Relaxed structures: amorphous Bi55Te45 oxide

A learned potential made each cell by melting and quenching, and DFT then relaxed it at 0 K.

A cell of the glass, with its volume free (Bi20O62Te16), relaxed in r2SCAN+rVV10:
98
Lattice="11.8622 0 0 0 11.8622 0 0 0 11.8622" pbc="T T T"
O 10.729 7.893 0.065
O 10.579 10.624 0.11
O 3.972 6.148 0.227
Te 6.622 1.635 0.278
O 4.903 3.293 0.308
Te 3.023 0.307 0.656
Bi 0.699 9.358 0.719
O 8.186 9.299 1.04
Te 5.179 4.741 1.427
O 1.583 7.423 1.355
O 2.067 2.059 1.633
Te 6.916 7.971 1.59
Te 10.514 2.882 1.695
O 4.469 0.49 1.803
O 2.141 11.006 1.876
O 8.717 3.242 1.969
O 10.705 1.091 2.132
Bi 9.642 10.976 2.092
O 3.438 4.637 2.288
O 5.429 8.878 2.352
O 11.468 9.694 2.529
O 6.057 3.81 2.881
Te 2.16 3.314 3.024
Bi 3.318 7.297 3.077
O 7.72 8.073 3.433
Bi 3.754 10.919 3.638
O 7.459 11.621 3.802
Bi 5.87 1.858 3.93
O 2.559 9.091 4.021
O 3.457 2.539 4.1
O 10.454 3.35 4.111
Bi 8.435 4.308 4.091
O 10.031 10.867 4.517
O 2.346 5.953 4.61
O 4.904 6.995 4.6
Te 0.187 5.94 4.721
Bi 0.599 10.015 4.662
O 2.146 11.814 4.676
O 7.822 2.343 4.785
Bi 6.089 8.781 4.854
O 9.987 6.003 4.98
O 0.992 2.741 5.099
O 0.12 7.802 5.07
Bi 9.364 8.111 5.106
Te 8.508 11.658 5.339
Te 11.109 2.032 5.458
O 4.952 0.064 5.562
O 5.517 3.105 5.727
Bi 4.061 5.435 5.985
O 7.43 7.501 6.035
Bi 2.628 1.545 6.147
O 7.899 10.049 6.076
O 7.945 4.496 6.362
O 0.33 5.386 6.478
O 10.278 2.863 6.872
O 0.686 0.898 6.962
Te 6.949 2.977 6.958
O 0.392 9.899 7.042
O 5.241 9.122 7.073
O 9.969 8.157 7.321
O 2.739 3.977 7.41
O 3.202 6.737 7.403
Te 5.161 11.422 7.428
Bi 9.829 5.061 7.683
O 3.322 11.176 7.668
O 4.998 1.476 7.935
Te 11.69 8.387 8.041
Bi 7.304 8.3 8.051
O 5.964 4.069 8.208
Te 1.621 5.163 8.375
O 8.178 6.368 8.505
Bi 3.965 8.274 8.684
Bi 1.082 11.665 8.713
O 0.262 3.842 8.859
O 5.7 7.07 8.876
O 8.835 3.954 9.259
O 2.382 1.585 9.492
O 11.191 9.523 9.469
Bi 4.307 2.655 9.573
O 10.835 6.387 9.606
O 5.588 10.109 9.585
O 11.495 1.084 9.777
Bi 6.977 5.292 9.83
Bi 9.158 1.886 10.015
O 2.598 4.683 10.041
O 2.088 7.484 10.429
Bi 0.793 2.669 10.551
O 5.257 0.973 10.949
O 7.284 2.865 10.888
Bi 9.415 9.321 10.885
Te 10.341 6.089 11.361
O 8.525 6.461 11.357
Te 5.629 10.297 11.428
O 8.045 0.455 11.583
O 10.316 2.781 11.6
O 5.959 8.432 11.628
Te 2.139 6.129 11.678
O 3.721 10.419 11.671

A cell of the glass, with its volume free (Bi20O64Te17), relaxed in r2SCAN+rVV10:
101
Lattice="11.9424 0 0 0 11.9424 0 0 0 11.9424" pbc="T T T"
O 9.049 1.576 0.048
Te 0.248 7.494 0.017
Bi 11.032 2.406 0.135
O 4.203 11.624 0.131
O 4.962 8.187 0.234
O 0.331 9.353 0.195
O 11.278 0.288 0.377
O 7.096 0.262 0.694
O 7.25 3.662 0.739
Te 7.179 8.533 0.763
O 8.906 9.487 0.818
Bi 4.153 6.266 1.08
Bi 8.666 5.255 1.177
O 1.704 7.142 1.223
O 10.84 7.124 1.254
Te 5.534 11.386 1.406
Bi 2.757 1.751 1.709
Bi 2.691 9.406 1.721
O 9.894 3.353 1.838
Bi 7.978 2.108 2.038
Te 0.892 4.669 2.01
O 2.766 4.549 2.134
O 1.794 11.851 2.061
O 0.734 2.738 2.184
O 6.05 5.743 2.19
O 5.121 1.053 2.298
Te 10.178 9.132 2.498
O 3.912 7.774 2.795
O 8.639 8.103 2.992
O 1.213 9.377 3.258
O 3.883 10.491 3.265
O 9.537 10.842 3.268
O 0.511 5.13 3.756
O 6.288 2.987 3.879
O 6.999 11.623 3.852
O 2.861 2.053 4.016
O 7.972 4.979 3.989
Te 6.103 5.119 3.987
Bi 5.274 8.95 4.029
O 9.224 1.494 4.232
O 10.843 8.236 4.218
Bi 1.749 11.331 4.211
Bi 5.365 1.174 4.579
Bi 11.32 2.383 4.61
Bi 0.857 7.566 4.612
O 6.496 7.015 4.732
Te 8.669 11.67 4.777
Bi 8.809 7.136 5.008
O 11.922 0.462 5.058
Te 2.797 3.631 5.092
O 4.007 8.513 5.773
O 8.418 9.214 5.76
O 7.076 1.208 6.002
O 1.216 3.147 5.98
O 1.415 9.278 5.991
Bi 8.123 3.177 6.237
O 3.489 11.264 6.247
O 3.958 2.865 6.343
O 11.604 6.984 6.503
O 10.39 2.569 6.684
O 6.321 4.343 6.837
Te 2.972 9.65 6.99
Bi 5.546 7.185 7.202
O 7.844 7.137 7.289
O 6.158 9.348 7.25
Bi 2.265 1.292 7.534
O 10.718 9.513 7.549
Te 8.034 9.213 7.621
O 8.193 11.261 7.672
O 3.225 6.626 7.913
O 1.175 11.089 7.924
Te 11.29 11.605 7.901
Te 11.81 8.05 8.029
Te 6.771 0.57 8.083
O 7.919 2.093 8.132
O 9.33 4.476 8.128
Te 10.966 3.359 8.34
O 0.193 1.486 8.362
Te 5.246 4.193 8.403
O 5.351 2.401 8.964
O 2.589 2.953 9.078
O 10.643 7.17 9.189
O 5.761 7.53 9.314
O 3.269 0.392 9.356
Bi 8.554 6.157 9.43
O 6.69 4.747 9.505
Te 2.496 6.228 9.589
O 10.121 2.408 9.731
O 11.052 11.236 9.741
O 7.186 0.44 9.96
Bi 4.781 9.089 10.265
Te 3.471 1.936 10.401
O 2.702 7.955 10.351
Bi 7.915 2.916 10.46
O 3.772 5.34 10.624
O 9.244 4.721 11.069
O 6.879 9.675 11.185
Bi 0.821 11.386 11.164
Bi 8.665 11.403 11.257
O 1.828 1.61 11.427
O 7.768 7.016 11.796

A cell of the glass, with its volume free (Bi20O62Te16), relaxed in r2SCAN+rVV10:
98
Lattice="11.8201 0 0 0 11.8201 0 0 0 11.8201" pbc="T T T"
Bi 7.091 9.787 0.082
O 3.548 1.507 0.241
Te 7.866 5.278 0.163
O 1.305 11.05 0.254
Te 0.725 6.887 0.565
Te 1.807 1.05 0.683
O 3.349 9.303 0.656
O 9.668 5.912 1.055
O 9.528 1.194 1.313
Te 7.758 1.8 1.271
O 5.135 3.423 1.663
Bi 4.62 7.863 1.658
O 9.266 8.747 1.651
O 7.054 5.964 1.758
O 7.094 0.179 1.907
O 2.198 6.861 1.869
Te 2.03 9.961 1.86
O 6.013 9.443 2.129
Bi 11.4 3.075 2.206
O 2.729 11.713 2.183
O 1.494 3.944 2.369
Te 9.602 7.137 2.518
O 11.521 7.172 2.569
O 7.961 2.898 2.799
Bi 5.337 11.161 3.24
O 0.277 1.341 3.278
Te 3.454 2.913 3.272
Bi 6.368 4.494 3.349
O 3.504 9.483 3.289
Bi 9.099 10.726 3.422
O 3.672 4.781 3.608
Bi 1.603 5.725 3.603
O 10.98 4.203 3.903
O 11.717 10.517 3.864
O 5.04 2.393 4.269
O 8.289 5.209 4.445
O 7.171 10.811 4.497
O 9.395 9.029 4.735
O 3.082 7.187 4.8
Te 0.126 0.308 4.851
O 9.915 0.426 4.857
O 2.602 2.805 5.071
O 5.768 6.199 5.065
Bi 9.501 3.587 5.234
O 1.981 11.816 5.218
Bi 3.006 9.473 5.498
O 4.724 10.743 5.477
Bi 11.3 8.859 5.626
Bi 8.047 6.959 5.765
O 11.709 1.841 5.996
O 10.21 6.864 6.035
Bi 3.836 1.294 6.136
Te 4.227 6.41 6.109
O 11.524 11.029 6.476
Bi 6.638 10.225 6.592
O 10.898 4.407 6.71
O 4.643 8.152 6.704
Bi 1.111 3.388 6.912
O 8.52 5.114 7.062
O 7.294 0.397 7.191
Bi 9.73 0.327 7.275
Te 6.598 3.718 7.263
O 9 10.114 7.369
O 2.436 1.831 7.751
O 5.198 2.43 7.763
Te 10.166 5.838 7.839
O 11.438 8.584 7.943
O 2.231 9.833 7.929
O 5.784 5.221 7.976
O 2.013 7.055 8.111
O 8.527 7.327 8.157
O 5.153 11.083 8.308
O 11.711 2.437 8.561
O 7.611 2.967 8.647
Bi 1.312 0.347 8.853
Te 1.254 8.564 8.909
Bi 6.499 1.033 9.071
O 1.107 4.698 9.193
Bi 9.284 9.053 9.177
O 10.646 11.446 9.309
O 10.013 4.508 9.485
O 7.16 9.211 9.642
Te 2.739 5.484 9.696
Bi 6.342 7.087 9.718
Te 4.32 10.292 9.847
O 3.154 11.719 9.961
Te 11.376 3.385 10.172
O 9.906 2.057 10.529
O 0.979 1.461 10.726
O 8.325 11.738 10.733
O 2.207 6.89 10.843
O 8.122 6.828 10.921
Te 10.144 0.248 11.072
O 6.074 5.205 11.112
O 5.516 11.079 11.087
O 2.986 4.305 11.198
Bi 4.782 3.212 11.434
O 5.638 8.139 11.562

A cell of the glass, with its volume free (Bi20O62Te16), relaxed in r2SCAN+rVV10:
98
Lattice="11.7931 0 0 0 11.7931 0 0 0 11.7931" pbc="T T T"
Te 11.69 9.775 0.155
Te 5.394 10.428 0.216
O 1.196 8.334 0.294
O 5.764 1.657 0.486
O 9.197 6.126 0.578
O 3.821 9.398 0.712
O 4.897 5.446 1.074
Bi 11.353 6.562 1.263
Bi 11.703 1.491 1.417
O 0.331 3.75 1.38
O 0.538 10.943 1.504
Bi 7.369 5.546 1.665
O 10.927 8.634 1.785
Bi 3.37 7.045 2.082
O 8.354 3.716 2.22
Bi 3.695 1.85 2.37
Te 7.18 1.675 2.475
O 1.463 6.151 2.566
O 5.736 2.893 2.833
O 3.226 3.844 2.909
O 5.357 8.92 2.92
O 1.485 1.61 2.969
O 6.05 0.265 3.098
Te 8.515 9.462 3.146
O 9.314 11.733 3.15
O 7.938 7.62 3.197
Bi 1.117 4.177 3.339
O 10.567 6.053 3.318
Te 3.987 10.161 3.314
O 2.733 8.756 3.553
Bi 0.375 9.678 3.633
O 4.354 6.272 3.832
O 10.546 2.341 4.141
O 6.905 5.319 4.153
O 7.832 2.027 4.317
Bi 8.919 4.031 4.32
O 9.983 9.139 4.303
O 3.758 1.494 4.536
Bi 4.915 4.29 4.51
Bi 6.167 7.47 4.607
O 2.15 10.923 4.626
O 7.527 9.921 4.707
Te 9.774 0.735 4.772
O 11.49 11.653 4.804
Te 10.65 6.814 5.074
O 0.422 7.838 5.109
O 4.609 10.344 5.172
Bi 1.597 1.065 5.253
Bi 5.666 0.665 5.393
O 11.467 5.197 5.686
O 2.958 4.329 6.236
O 6.216 2.988 6.51
O 4.962 6.268 6.456
Bi 2.844 9.813 6.532
O 9.096 3.367 6.614
O 7.53 7.713 6.648
Bi 8.403 9.664 6.772
Te 3.12 6.073 6.895
O 6.89 11.173 6.979
O 1.928 11.56 7.226
O 4.554 0.693 7.519
Te 11.281 4.176 7.649
Te 7.591 3.162 7.752
O 10.051 5.574 7.995
O 4.527 9.783 7.999
O 0.803 5.591 8.191
O 7.2 4.91 8.334
Bi 6.436 7.064 8.348
Bi 3.98 3.223 8.43
Te 11.566 7.244 8.53
Te 5.608 11.259 8.549
O 3.617 5.487 8.617
O 11.532 0.592 8.751
O 1.412 8.105 8.807
O 7.186 9.315 8.83
O 1.944 2.739 8.921
O 9.551 10.422 9.268
Bi 1.777 0.465 9.441
O 5.887 2.31 9.541
O 11.095 3.667 9.561
Te 9.889 0.46 9.65
O 8.099 7.162 9.758
Bi 9.16 5.41 10.288
O 11.031 6.799 10.286
Te 8.047 9.336 10.548
O 4.398 10.966 10.489
Bi 2.77 8.713 10.601
O 3.779 3.819 10.705
O 1.289 10.428 10.66
Bi 1.234 3.793 10.772
Te 4.588 5.512 11.022
O 7.338 11.075 10.991
Te 6.964 2.362 11.063
O 2.971 6.451 11.304
O 6.228 8.786 11.329
O 10.428 0.29 11.403
O 6.909 4.233 11.424
O 1.215 1.756 11.455

A cell of the glass, with its volume free (Bi20O64Te17), relaxed in r2SCAN+rVV10:
101
Lattice="11.9653 0 0 0 11.9653 0 0 0 11.9653" pbc="T T T"
O 8.353 2.543 0.211
Bi 10.684 3.064 0.177
O 9.848 5.08 0.198
O 0.199 6.837 0.502
O 2.885 7.09 0.601
O 5.949 10.004 0.683
O 0.799 3.932 0.816
O 6.975 0.466 1.301
O 9.883 0.07 1.536
O 5.471 2.883 1.644
O 5.647 5.722 1.561
Bi 4.561 7.908 1.603
Bi 4.664 11.732 1.748
Te 1.834 2.22 1.758
O 3.371 9.883 1.802
O 0.072 1.635 2.029
Bi 1.2 5.669 2.005
O 0.317 10.927 1.954
Bi 7.6 2.283 2.287
Bi 7.734 10.659 2.445
O 9.895 3.225 2.583
Te 4.828 4.407 2.6
O 2.736 0.806 2.788
Te 11.094 0.056 2.949
Bi 1.555 9.258 2.926
O 1.885 3.501 3.148
O 11.198 5.748 3.083
O 5.824 10.991 3.398
O 3.198 7.505 3.458
O 10.136 10.154 3.52
O 8.333 0.266 3.894
O 6.198 4.243 3.89
Te 10.13 4.476 3.929
O 7.925 8.625 4.002
O 0.042 8.219 4.523
Te 6.957 7.14 4.644
O 6.658 1.945 4.688
O 3.986 2.642 4.747
O 1.831 10.386 4.671
O 11.483 3.656 4.932
Bi 2.996 0.184 4.969
O 1.158 1.363 5.087
O 4.137 5.509 5.066
Te 9.828 9.436 5.236
Bi 1.84 3.403 5.386
Te 3.47 7.194 5.363
Te 7.314 0.184 5.542
O 1.557 6.049 5.506
O 5.441 7.994 5.454
Te 5.537 3.128 5.661
Te 11.883 6.923 5.834
O 8.417 10.451 5.968
O 11.039 10.671 6.116
O 7.974 6.774 6.151
Bi 11.09 1.615 6.333
O 8.517 1.209 6.562
O 5.413 1.599 6.963
O 2.732 1.117 7.167
O 4.33 10.816 7.183
O 9.849 3.421 7.324
O 0.318 7.985 7.317
O 0.518 3.006 7.409
Bi 0.646 10.278 7.548
O 3.721 6.723 7.66
Te 8.112 3.156 7.997
O 11.737 0.406 8.054
Te 4.192 0.463 8.156
Bi 4.922 8.66 8.218
Te 3.469 4.939 8.351
Bi 8.657 7.111 8.439
Bi 11.537 4.638 8.538
O 8.372 9.329 8.784
Te 9.413 10.905 8.754
O 6.561 7.082 8.892
O 8.211 4.803 9.015
O 1.739 5.229 9.032
O 11.062 9.984 9.118
O 2.434 11.548 9.226
O 8.602 1.97 9.342
Bi 1.071 1.548 9.371
O 3.418 2.823 9.397
O 3.285 8.739 9.646
O 4.378 5.326 9.947
O 5.709 10.078 9.892
O 11.464 3.237 10.049
O 11.09 6.712 10.083
O 6.039 3.006 10.428
Bi 6.591 5.687 10.611
O 9.153 11.352 10.577
O 8.485 6.991 10.675
Bi 1.643 7.357 10.756
Bi 3.095 10.458 10.908
Bi 7.31 1.185 10.969
Te 4.264 2.909 11.092
Te 6.82 9.231 11.143
O 0.244 0.543 11.194
O 1.189 9.486 11.248
O 4.306 1.06 11.384
O 5.759 7.689 11.443
Te 10.224 6.862 11.745
Bi 11.28 10.758 11.721

A cell of the glass, with its volume free (Bi20O62Te16), relaxed in r2SCAN+rVV10:
98
Lattice="11.706 0 0 0 11.706 0 0 0 11.706" pbc="T T T"
O 8.697 0.371 0.01
O 3.194 1.878 0.139
Te 9.725 4.213 0.09
Bi 3.259 10.519 0.063
O 8.087 5.245 0.323
Bi 0.631 7.476 0.313
O 5.404 9.82 0.619
Bi 8.525 7.479 0.671
O 6.176 0.836 0.807
O 5.284 3.663 0.842
O 1.479 5.313 1.004
O 1.738 9.193 1.231
O 8.389 2.954 1.418
O 6.408 7.396 1.38
O 0.803 2.754 1.523
Te 4.383 2.234 1.6
Bi 4.22 6.167 1.677
O 7.95 9.518 1.715
Bi 8.221 0.95 1.997
O 11.383 7.567 2.149
Te 6.036 9.083 2.229
Te 0.705 0.724 2.446
O 3.26 3.648 2.42
O 10.041 5.068 2.369
O 4.157 8.192 2.444
O 10.516 0.884 2.649
Te 1.491 4.37 2.656
Bi 10.058 9.491 2.961
O 5.566 5.645 3.24
O 2.656 5.907 3.306
Bi 2.168 9.01 3.304
Bi 7.976 4.103 3.389
O 3.303 10.828 3.388
O 9.111 7.542 3.462
O 0.492 10.747 3.541
O 6.11 2.764 3.559
Te 10.553 6.308 3.721
O 1.216 1.612 4.004
O 8.683 2.269 4.392
O 9.013 10.704 4.471
O 4.074 1.753 4.66
Te 4.893 4.804 4.785
O 11.257 8.48 4.774
Te 5.923 1.293 4.88
Bi 10.078 0.855 5.024
O 9.42 5.317 4.975
Bi 2.763 0.118 5.186
O 6.662 4.829 5.441
O 4.394 6.356 5.763
Bi 2.187 6.617 6.097
O 1.751 9.412 6.135
O 4.848 11.446 6.076
Te 11.54 9.616 6.237
Te 7.779 10.151 6.28
O 6.3 2.186 6.481
O 2.234 4.515 6.574
O 8.489 0.176 6.653
Bi 11.259 3.813 6.704
O 9.287 9.068 6.663
Bi 8.098 5.852 6.799
O 11.665 6.067 6.979
O 9.059 4.018 7.184
O 1.293 2.303 7.339
Te 3.057 2.986 7.477
O 10.433 1.789 7.552
Bi 8.212 2.194 7.95
O 11.573 8.711 7.894
O 5.955 7.354 7.958
O 4.386 9.786 8.043
O 3.17 0.681 8.099
O 2.821 7.164 8.075
Te 4.902 11.616 8.117
O 7.36 9.92 8.187
O 6.641 4.768 8.437
Te 4.98 5.815 8.396
Bi 0.328 0.631 8.471
O 9.553 6.651 8.589
Bi 2.337 9.175 8.612
O 11.419 4.287 8.848
Te 11.361 6.186 8.899
Bi 9.278 8.941 9.044
O 3.039 3.545 9.242
O 10.325 11.161 9.575
Bi 5.661 8.566 9.854
O 6.737 1.715 9.964
O 8.81 3.535 10.237
O 5.11 6.304 10.232
O 4.788 11.343 10.199
O 0.351 1.505 10.386
O 7.78 8.145 10.507
O 1.145 10.56 10.511
O 3.327 8.759 10.562
Bi 6.688 3.947 10.715
Te 6.854 0.073 10.913
Bi 1.572 3.132 11.077
O 10.564 5.894 11.07
Te 11.148 10.938 11.261
O 10.658 9.065 11.366
